Relaxed structures from a DFT study of SiH3CH3 adsorbed on Ru/Si-terminated CsCl-type RuSi(110)

They can include metastable forms and reference structures, such as a clean host or a free molecule. Learned potentials proposed many of the starting structures, and made any amorphous part.

A slab (CH6Ru32Si33), relaxed in rev-vdW-DF2 with the first 32 atoms held:
72
Lattice="10.1525 0 0 -3.3842 9.5719 0 0 0 22.5" pbc="T T F"
Ru 0.846 1.196 6
Si 3.384 1.196 6
Ru 5.922 1.196 6
Si 8.46 1.196 6
Si 0 3.59 6
Ru 2.538 3.59 6
Si 5.076 3.59 6
Ru 7.614 3.59 6
Ru -0.846 5.982 6
Si 1.692 5.982 6
Ru 4.23 5.982 6
Si 6.768 5.982 6
Si -1.692 8.375 6
Ru 0.846 8.375 6
Si 3.384 8.375 6
Ru 5.922 8.375 6
Si 0 0 8.072
Ru 2.538 0 8.072
Si 5.076 0 8.072
Ru 7.614 0 8.072
Ru -0.846 2.393 8.072
Si 1.692 2.393 8.072
Ru 4.23 2.393 8.072
Si 6.768 2.393 8.072
Si -1.692 4.786 8.072
Ru 0.846 4.786 8.072
Si 3.384 4.786 8.072
Ru 5.922 4.786 8.072
Ru -2.538 7.179 8.072
Si 0 7.179 8.072
Ru 2.538 7.179 8.072
Si 5.076 7.179 8.072
Ru 0.805 1.226 10.136
Ru 5.964 1.168 10.136
Ru 2.537 3.586 10.084
Ru 7.655 3.56 10.136
Ru -0.85 5.981 10.083
Ru 4.234 5.985 10.084
Ru 0.847 8.38 10.083
Ru 5.881 8.405 10.136
Si 3.383 1.197 10.178
Si 8.46 1.197 10.18
Si 0.019 3.615 10.164
Si 5.064 3.598 10.185
Si 1.692 5.983 10.166
Si 6.767 5.983 10.178
Si 3.367 8.349 10.164
Si -1.681 8.368 10.184
Ru 2.563 0.003 12.123
Ru 4.205 2.39 12.123
Ru 0.85 4.795 12.11
Ru 5.917 4.811 12.123
Ru 2.532 7.173 12.11
Ru 7.62 7.155 12.123
Si 6.7 2.441 12.203
Si -3.319 9.526 12.197
Si 5.074 0.007 12.267
Ru -0.841 2.386 12.306
Si 1.696 2.387 12.278
Si 3.392 4.78 12.279
Si 8.454 4.786 12.266
Si -0.008 7.185 12.275
Si 5.083 7.177 12.278
Ru 4.238 9.57 12.306
H -0.714 2.678 13.959
H 4.009 9.354 13.961
Si 8.421 1.226 14.305
H 7.37 1.969 15.07
H -3.177 9.41 15.123
C 9.552 0.428 15.578
H -0.148 1.21 16.206
H 5.576 9.336 16.226

A slab (CH6Ru32Si33), relaxed in rev-vdW-DF2 with the first 32 atoms held:
72
Lattice="10.1525 0 0 -3.3842 9.5719 0 0 0 22.5" pbc="T T F"
Ru 0.846 1.196 6
Si 3.384 1.196 6
Ru 5.922 1.196 6
Si 8.46 1.196 6
Si 0 3.59 6
Ru 2.538 3.59 6
Si 5.076 3.59 6
Ru 7.614 3.59 6
Ru -0.846 5.982 6
Si 1.692 5.982 6
Ru 4.23 5.982 6
Si 6.768 5.982 6
Si -1.692 8.375 6
Ru 0.846 8.375 6
Si 3.384 8.375 6
Ru 5.922 8.375 6
Si 0 0 8.072
Ru 2.538 0 8.072
Si 5.076 0 8.072
Ru 7.614 0 8.072
Ru -0.846 2.393 8.072
Si 1.692 2.393 8.072
Ru 4.23 2.393 8.072
Si 6.768 2.393 8.072
Si -1.692 4.786 8.072
Ru 0.846 4.786 8.072
Si 3.384 4.786 8.072
Ru 5.922 4.786 8.072
Ru -2.538 7.179 8.072
Si 0 7.179 8.072
Ru 2.538 7.179 8.072
Si 5.076 7.179 8.072
Ru 0.842 1.195 10.083
Ru 5.926 1.199 10.084
Ru 2.539 3.594 10.083
Ru 7.573 3.619 10.135
Ru -0.887 6.012 10.136
Ru 4.271 5.954 10.136
Ru 5.963 8.346 10.137
Ru 0.845 8.371 10.084
Si 3.384 1.196 10.166
Si 8.46 1.197 10.178
Si 0.011 3.582 10.184
Si 5.059 3.563 10.164
Si 1.691 5.983 10.178
Si 6.768 5.982 10.18
Si -1.673 8.401 10.164
Si 3.372 8.384 10.185
Ru 2.541 0.008 12.11
Ru 7.609 0.025 12.123
Ru 4.224 2.387 12.11
Ru 9.312 2.369 12.122
Ru 0.871 4.788 12.123
Ru 2.513 7.176 12.123
Si -1.627 4.74 12.197
Si 5.008 7.227 12.203
Si 10.145 0 12.266
Si 1.684 2.399 12.275
Si 6.776 2.391 12.277
Si 3.382 4.792 12.267
Ru 5.93 4.784 12.305
Ru -2.533 7.172 12.306
Si 0.004 7.173 12.278
Si 1.7 9.566 12.278
H 5.706 4.567 13.96
H -2.409 7.468 13.959
Si 6.73 6.011 14.304
H -1.471 4.639 15.118
H 5.679 6.753 15.071
C 7.863 5.214 15.575
H 7.277 4.535 16.213
H -1.849 5.996 16.213
